Relaxed surfaces of GeMgCs2Te2Se2 (P-421m)

Miller indices refer to the conventional cell with roughly a = 8.8 Å, c = 7.1 Å. A slab's termination, or an adsorbate's site, needn't be the most stable one. Unless it was free, the lattice is the bulk crystal's, which may come from another functional.

A (110) slab (8 Cs, 4 Ge, 4 Mg, 8 Se and 8 Te atoms), relaxed in r2SCAN:
32
Lattice="7.0678 0 0 0 12.4368 0 0 0 28.8168" pbc="T T F"
Cs 2.095 6.19 8.321
Cs 4.698 12.328 8.355
Te 0.236 9.431 9.182
Se 3.714 3.146 9.331
Te 6.902 1.108 11.089
Te 6.91 5.125 11.134
Mg 1.875 3.084 11.192
Ge 5.25 3.127 11.168
Mg 5.239 9.282 11.212
Se 3.344 7.499 11.27
Ge 1.85 9.359 11.252
Se 3.398 11.155 11.353
Se 3.74 3.113 13.025
Te 0.147 9.324 13.223
Cs 5.3 0.001 14.39
Cs 1.824 6.21 14.389
Cs 5.3 6.219 14.427
Cs 1.824 12.428 14.427
Te 0.147 3.105 15.593
Se 3.74 9.331 15.792
Se 3.344 1.28 17.546
Se 3.398 4.937 17.464
Ge 1.85 3.14 17.565
Mg 5.239 3.063 17.605
Mg 1.875 9.302 17.625
Ge 5.25 9.345 17.649
Te 6.902 7.327 17.727
Te 6.91 11.343 17.683
Se 3.714 9.364 19.485
Te 0.236 3.213 19.635
Cs 4.698 6.11 20.462
Cs 2.095 12.408 20.496

A (100) slab (8 Cs, 4 Ge, 4 Mg, 8 Se and 8 Te atoms), relaxed in r2SCAN:
32
Lattice="7.0678 0 0 0 8.7941 0 0 0 32.3718" pbc="T T F"
Te 6.815 7.461 7.912
Se 3.665 1.369 8.209
Cs 1.688 4.328 9.284
Ge 5.172 0.003 9.422
Mg 1.815 8.765 9.38
Cs 5.179 4.424 9.603
Se 3.655 7.46 10.724
Te 6.883 1.381 10.86
Te 0.125 5.773 12.478
Se 3.296 3.112 12.597
Cs 1.775 0.011 13.891
Ge 1.794 4.396 13.935
Mg 5.145 4.394 13.936
Cs 5.237 8.769 13.923
Se 3.302 5.697 15.252
Te 0.111 3.009 15.374
Te 6.957 7.406 16.998
Se 3.766 1.3 17.12
Cs 1.831 4.372 18.449
Mg 1.923 8.791 18.436
Ge 5.274 8.793 18.437
Cs 5.292 4.408 18.481
Se 3.771 7.509 19.775
Te 6.943 1.376 19.894
Te 0.185 5.778 21.511
Se 3.413 3.063 21.648
Cs 1.889 0.027 22.769
Ge 1.896 4.4 22.949
Mg 5.252 4.368 22.992
Cs 5.379 8.725 23.088
Se 3.402 5.766 24.163
Te 0.253 3.064 24.459

A (110) slab (12 Cs, 6 Ge, 6 Mg, 12 Se and 12 Te atoms), relaxed in r2SCAN with the first 20 atoms held:
48
Lattice="7.0678 0 0 0 12.4368 0 0 0 35.0351" pbc="T T F"
Cs 1.803 0 14.408
Cs 5.264 0 14.408
Cs 1.803 6.218 14.408
Cs 5.264 6.218 14.408
Te 0.113 3.109 15.537
Se 3.784 9.328 15.683
Se 3.283 1.275 17.518
Ge 1.78 3.109 17.518
Mg 5.136 3.109 17.518
Se 3.283 4.944 17.518
Te 6.955 7.347 17.518
Mg 1.932 9.328 17.518
Ge 5.288 9.328 17.518
Te 6.955 11.308 17.518
Se 3.784 9.328 19.352
Te 0.113 3.109 19.498
Cs 1.803 0 20.627
Cs 5.264 0 20.627
Cs 1.803 6.218 20.627
Cs 5.264 6.218 20.627
Cs 2.096 6.191 8.321
Cs 4.699 12.329 8.355
Te 0.238 9.432 9.182
Se 3.715 3.147 9.331
Te 6.903 1.109 11.089
Te 6.912 5.126 11.134
Mg 1.876 3.084 11.192
Ge 5.252 3.128 11.168
Mg 5.24 9.282 11.212
Se 3.345 7.5 11.27
Ge 1.852 9.36 11.252
Se 3.399 11.156 11.353
Se 3.741 3.114 13.025
Te 0.148 9.325 13.223
Te 0.148 9.325 21.812
Se 3.741 3.114 22.01
Se 3.399 11.156 23.682
Mg 1.876 3.084 23.844
Se 3.345 7.5 23.765
Mg 5.24 9.282 23.824
Ge 1.852 9.36 23.783
Te 6.903 1.109 23.946
Ge 5.252 3.128 23.868
Te 6.912 5.126 23.901
Se 3.715 3.147 25.704
Te 0.238 9.432 25.853
Cs 2.096 6.191 26.714
Cs 4.699 12.329 26.681
